Relaxed surfaces of IrTeSe (Pnma)

Miller indices refer to the conventional cell with roughly a = 21.9 Å, b = 3.9 Å, c = 6.2 Å. A slab's termination, or an adsorbate's site, needn't be the most stable one. Unless it was free, the lattice is the bulk crystal's, which may come from another functional.

A (101) slab (16 Ir, 16 Se and 16 Te atoms), relaxed in r2SCAN+rVV10:
48
Lattice="3.9029 0 0 0 22.758 0 0 0 25.8589" pbc="T T F"
Se 0.976 21.294 7.031
Te 0.976 7.375 7.211
Ir 2.927 8.984 7.9
Se 0.976 10.554 8.057
Ir 2.927 20.59 8.388
Se 0.976 2.388 8.537
Te 0.976 16.541 8.614
Se 2.927 13.471 8.651
Ir 2.927 3.904 9.147
Te 0.976 19.272 9.483
Te 0.976 5.544 9.573
Ir 0.976 12.327 9.874
Ir 2.927 15.575 10.065
Te 2.927 22.386 10.16
Te 2.927 8.568 10.338
Ir 0.976 1.205 10.79
Te 2.927 11.309 11.194
Se 0.976 14.423 11.235
Se 2.927 2.765 11.277
Ir 0.976 7.376 11.528
Se 2.927 17.229 11.869
Ir 0.976 18.882 12.082
Te 2.927 20.572 12.405
Se 2.927 6.087 12.602
Se 0.976 0.836 13.257
Te 0.976 9.109 13.454
Ir 2.927 10.799 13.776
Se 0.976 12.451 13.99
Ir 2.927 22.305 14.331
Se 0.976 4.157 14.582
Se 2.927 15.257 14.624
Te 0.976 18.371 14.665
Ir 2.927 5.718 15.069
Te 0.976 21.112 15.521
Te 0.976 7.295 15.699
Ir 0.976 14.105 15.793
Ir 2.927 17.354 15.985
Te 2.927 1.378 16.286
Te 2.927 10.408 16.376
Ir 0.976 3.018 16.712
Te 2.927 13.14 17.245
Se 0.976 16.209 17.208
Se 2.927 4.534 17.322
Ir 0.976 9.09 17.471
Se 2.927 19.126 17.802
Ir 0.976 20.696 17.959
Te 2.927 22.305 18.648
Se 2.927 8.386 18.828

A (001) slab (16 Ir, 16 Se and 16 Te atoms), relaxed in r2SCAN+rVV10:
48
Lattice="3.9029 0 0 0 21.8756 0 0 0 26.4758" pbc="T T F"
Se 2.927 10.769 7.225
Te 2.927 5.631 7.26
Se 0.976 18.795 7.771
Te 0.976 13.804 8.008
Ir 0.976 9.469 8.194
Ir 0.976 4.267 8.359
Se 2.927 2.801 8.927
Ir 2.927 17.746 8.885
Te 2.927 8.011 9.037
Ir 2.927 12.47 9.157
Te 0.976 16.186 9.587
Se 0.976 11.089 9.98
Se 0.976 0.144 10.223
Te 0.976 5.327 10.597
Ir 2.927 1.567 11.135
Te 2.927 18.997 11.077
Se 2.927 13.553 11.349
Ir 2.927 6.81 11.412
Ir 0.976 15.09 11.973
Se 0.976 8.336 12.116
Ir 0.976 20.339 12.094
Te 0.976 2.908 12.156
Te 2.927 16.626 12.736
Se 2.927 21.744 12.979
Se 2.927 10.806 13.497
Te 2.927 5.688 13.74
Te 0.976 13.846 14.32
Ir 0.976 9.401 14.382
Se 0.976 19.274 14.36
Ir 0.976 4.152 14.503
Se 2.927 2.615 15.127
Ir 2.927 17.748 15.064
Ir 2.927 12.505 15.34
Te 2.927 8.059 15.398
Te 0.976 16.265 15.879
Se 0.976 11.082 16.253
Se 0.976 0.151 16.496
Te 0.976 5.248 16.889
Ir 2.927 1.532 17.319
Te 2.927 18.949 17.439
Se 2.927 13.739 17.548
Ir 2.927 6.809 17.591
Ir 0.976 15.205 18.117
Ir 0.976 20.406 18.281
Te 0.976 2.867 18.467
Se 0.976 7.857 18.705
Te 2.927 16.568 19.216
Se 2.927 21.707 19.251

A (301) slab (24 Ir, 24 Se and 24 Te atoms), relaxed in r2SCAN+rVV10 with the first 24 atoms held:
72
Lattice="3.9029 0 0 0 28.8619 0 0 0 27.908" pbc="T T F"
Te 0.976 0.435 11.917
Te 2.927 18.795 12.193
Te 0.976 26.442 12.223
Te 2.927 15.94 12.5
Te 0.976 12.836 13.182
Ir 2.927 11.175 13.262
Se 0.976 9.499 13.41
Se 0.976 5.878 13.56
Se 2.927 23.612 13.684
Ir 2.927 26.116 13.853
Te 2.927 2.811 14.012
Ir 0.976 15.319 14.087
Se 0.976 20.937 14.291
Ir 0.976 1.149 14.39
Ir 2.927 19.32 14.783
Se 2.927 28.393 14.882
Ir 2.927 5.15 15.086
Te 0.976 17.658 15.161
Ir 0.976 23.215 15.32
Se 0.976 25.719 15.489
Se 2.927 14.591 15.613
Se 2.927 10.97 15.763
Ir 0.976 9.294 15.911
Te 2.927 7.633 15.991
Te 0.976 25.152 7.224
Te 2.927 14.533 7.511
Te 0.976 22.39 7.591
Te 2.927 11.712 7.665
Te 0.976 8.691 8.21
Se 0.976 5.389 8.643
Ir 2.927 7.026 8.686
Se 0.976 1.559 8.781
Se 2.927 19.585 8.965
Te 2.927 27.606 8.997
Ir 0.976 11.151 9.377
Ir 2.927 22.076 9.351
Se 0.976 16.806 9.499
Ir 0.976 25.859 9.708
Ir 2.927 15.172 10.047
Se 2.927 24.347 10.207
Ir 2.927 1.08 10.357
Te 0.976 13.511 10.399
Ir 0.976 19.107 10.575
Se 2.927 10.476 10.849
Se 0.976 21.571 10.865
Se 2.927 6.895 11.02
Te 2.927 3.541 11.226
Ir 0.976 5.248 11.17
Te 0.976 4.577 16.665
Te 0.976 1.714 16.979
Te 2.927 22.902 16.967
Te 2.927 20.031 17.284
Te 0.976 16.921 17.945
Ir 2.927 15.22 18.011
Se 0.976 13.578 18.186
Se 0.976 10.017 18.312
Se 2.927 27.712 18.276
Ir 2.927 1.34 18.61
Ir 0.976 19.368 18.841
Te 2.927 6.976 18.912
Ir 0.976 5.251 19.063
Ir 2.927 23.427 19.393
Se 2.927 3.734 19.552
Ir 2.927 9.477 19.567
Se 0.976 24.929 19.621
Ir 0.976 27.326 19.575
Te 0.976 21.766 20.099
Se 0.976 0.823 20.222
Se 2.927 18.866 20.408
Ir 0.976 13.446 20.531
Se 2.927 15.07 20.541
Te 2.927 11.718 20.895

A (201) slab (16 Ir, 16 Se and 16 Te atoms), relaxed in r2SCAN+rVV10 with the first 15 atoms held:
48
Lattice="3.9029 0 0 0 25.2207 0 0 0 26.3003" pbc="T T F"
Ir 2.927 20.419 11.265
Ir 0.976 17.294 12.157
Te 2.927 0.626 12.469
Ir 0.976 24.143 12.526
Se 0.976 3.723 12.603
Se 2.927 22.462 12.705
Se 0.976 19.721 12.796
Se 0.976 7.308 13.139
Ir 2.927 8.982 13.309
Te 0.976 10.628 13.544
Te 2.927 13.805 13.459
Te 2.927 16.666 13.697
Ir 2.927 2.721 13.964
Ir 0.976 12.896 14.901
Te 0.976 24.171 15.168
Se 0.976 0.111 7.073
Se 0.976 4.282 7.691
Te 0.976 7.616 7.83
Ir 2.927 5.906 8.052
Te 2.927 10.767 8.118
Ir 2.927 24.992 8.562
Ir 0.976 9.648 9.557
Te 0.976 21.019 9.644
Te 2.927 1.926 9.858
Te 0.976 23.908 9.907
Ir 0.976 3.626 10.126
Se 2.927 5.292 10.3
Se 2.927 18.005 10.634
Se 2.927 8.778 10.835
Se 0.976 15.135 10.779
Te 0.976 11.849 10.891
Ir 2.927 13.528 10.975
Te 0.976 1.826 15.376
Te 2.927 4.982 15.411
Ir 0.976 6.692 15.479
Se 2.927 8.29 15.756
Se 2.927 21.15 15.996
Ir 2.927 16.762 16.19
Se 2.927 12.162 16.355
Te 0.976 14.98 16.615
Se 0.976 18.126 16.652
Ir 2.927 23.55 16.708
Ir 0.976 20.406 17.405
Ir 0.976 2.045 17.836
Se 2.927 0.489 18.025
Te 2.927 3.785 18.121
Se 0.976 22.813 18.199
Te 2.927 20.088 19.124

A (201) slab (16 Ir, 16 Se and 16 Te atoms), relaxed in r2SCAN+rVV10 with the first 15 atoms held:
48
Lattice="3.9029 0 0 0 25.2207 0 0 0 26.3003" pbc="T T F"
Ir 2.927 20.419 11.265
Ir 0.976 17.294 12.157
Te 2.927 0.626 12.469
Ir 0.976 24.143 12.526
Se 0.976 3.723 12.603
Se 2.927 22.462 12.705
Se 0.976 19.721 12.796
Se 0.976 7.308 13.139
Ir 2.927 8.982 13.309
Te 0.976 10.628 13.544
Te 2.927 13.805 13.459
Te 2.927 16.666 13.697
Ir 2.927 2.721 13.964
Ir 0.976 12.896 14.901
Te 0.976 24.171 15.168
Se 0.976 0.168 7.083
Se 0.976 4.259 7.682
Te 0.976 7.591 7.824
Ir 2.927 5.886 8.03
Te 2.927 10.729 8.099
Ir 2.927 25 8.559
Ir 0.976 9.634 9.552
Te 0.976 21.021 9.646
Te 2.927 1.928 9.869
Te 0.976 23.912 9.907
Ir 0.976 3.628 10.126
Se 2.927 5.293 10.285
Se 2.927 18.005 10.636
Se 2.927 8.777 10.838
Se 0.976 15.132 10.788
Te 0.976 11.842 10.885
Ir 2.927 13.526 10.975
Te 0.976 1.828 15.381
Te 2.927 4.978 15.42
Ir 0.976 6.688 15.476
Se 2.927 8.286 15.756
Se 2.927 21.138 16.022
Ir 2.927 16.763 16.19
Se 2.927 12.16 16.356
Te 0.976 14.983 16.611
Se 0.976 18.128 16.675
Ir 2.927 23.543 16.711
Ir 0.976 20.394 17.464
Ir 0.976 2.038 17.843
Se 2.927 0.483 18.038
Te 2.927 3.772 18.135
Se 0.976 22.828 18.209
Te 2.927 20.159 19.18
